Relaxed crystal structures

PBr5 (P-43m), relaxed in r2SCAN+D4:
{"group": "P-43m", "cell": {"a": 6.034}, "sites": [["P", "1a", 0, 0, 0], ["Br", "4e", 0.2091, 0.2091, 0.2091], ["Br", "1b", 0.5, 0.5, 0.5]]}

(POBr3)2(Br2) (P-1), relaxed in r2SCAN+D4:
{"group": "P-1", "cell": {"a": 6.588, "b": 7.046, "c": 9.245, "alpha": 107.26, "beta": 90.8, "gamma": 114.01}, "sites": [["P", "2i", 0.7798, 0.5056, 0.2415], ["O", "2i", 0.6284, 0.4147, 0.0964], ["Br", "2i", 0.7688, 0.2547, 0.3382], ["Br", "2i", 0.7029, 0.736, 0.4239], ["Br", "2i", 0.1301, -0.3146, 0.2248], ["Br", "2i", 0.1865, 0.128, 0.0337]]}

(POBr3)2(Br2) (P-1), relaxed in r2SCAN+rVV10:
{"group": "P-1", "cell": {"a": 6.464, "b": 6.939, "c": 9.162, "alpha": 107.35, "beta": 90.71, "gamma": 113.31}, "sites": [["P", "2i", 0.7826, 0.5097, 0.2438], ["O", "2i", 0.6285, 0.4207, 0.0982], ["Br", "2i", 0.7734, 0.253, 0.3384], ["Br", "2i", 0.7035, 0.7418, 0.4303], ["Br", "2i", 0.1368, -0.3098, 0.2255], ["Br", "2i", 0.1879, 0.1303, 0.0348]]}

(PBr4)(IBr2) (P-421m), relaxed in r2SCAN+D4:
{"group": "P-42_1m", "cell": {"a": 10.16, "c": 5.88}, "sites": [["P", "2a", 0, 0, 0], ["I", "2c", 0, 0.5, 0.6439], ["Br", "4e", 0.1892, 0.6892, 0.6436], ["Br", "8f", 0.086, 0.8543, 0.2238]]}

(POBr3)(Br2) (P21/m), relaxed in r2SCAN+D4:
{"group": "P2_1/m", "cell": {"a": 5.879, "b": 11.695, "c": 7.377, "beta": 109.88}, "sites": [["P", "2e", 0.3406, 0.25, 0.5326], ["O", "2e", 0.1169, 0.25, 0.3622], ["Br", "2e", 0.6674, 0.25, 0.459], ["Br", "4f", 0.3594, 0.1014, 0.7123], ["Br", "4f", 0.0341, 0.0769, 0.1051]]}

(POBr3)2(Br2) (P-1), relaxed in r2SCAN+D4:
{"group": "P-1", "cell": {"a": 5.956, "b": 10.686, "c": 6.644, "alpha": 89.63, "beta": 111.46, "gamma": 79.95}, "sites": [["P", "2i", 0.2724, 0.2691, 0.5348], ["O", "2i", 0.0415, 0.2981, 0.3439], ["Br", "2i", 0.595, 0.2779, 0.4582], ["Br", "2i", 0.334, 0.0814, 0.6935], ["Br", "2i", 0.2828, 0.4006, 0.7854], ["Br", "2i", -0.0005, 0.0941, 0.0855]]}

(POBr3)2(Br2) (P-1), relaxed in PBE+D3:
{"group": "P-1", "cell": {"a": 5.98, "b": 10.444, "c": 6.599, "alpha": 91.19, "beta": 110.39, "gamma": 80.19}, "sites": [["P", "2i", 0.2802, 0.2714, 0.5578], ["O", "2i", 0.0521, 0.303, 0.3682], ["Br", "2i", 0.6036, 0.2882, 0.4824], ["Br", "2i", 0.3401, 0.0753, 0.6969], ["Br", "2i", 0.2873, 0.3993, 0.8268], ["Br", "2i", 0.0023, 0.0969, 0.0913]]}

PBr4Cl (P-43m), relaxed in r2SCAN+rVV10:
{"group": "P-43m", "cell": {"a": 5.87}, "sites": [["P", "1a", 0, 0, 0], ["Br", "4e", 0.2141, 0.2141, 0.2141], ["Cl", "1b", 0.5, 0.5, 0.5]]}

(PSBr3)2(Br2) (P-1), relaxed in r2SCAN+D4:
{"group": "P-1", "cell": {"a": 6.315, "b": 6.814, "c": 10.917, "alpha": 109.78, "beta": 81.77, "gamma": 115.94}, "sites": [["P", "2i", 0.8438, 0.5269, 0.2674], ["S", "2i", 0.7016, 0.4373, 0.1037], ["Br", "2i", 0.8082, 0.2487, 0.3406], ["Br", "2i", 0.7169, 0.7395, 0.4349], ["Br", "2i", 0.2257, 0.7371, 0.2734], ["Br", "2i", 0.1913, 0.1128, 0.0442]]}
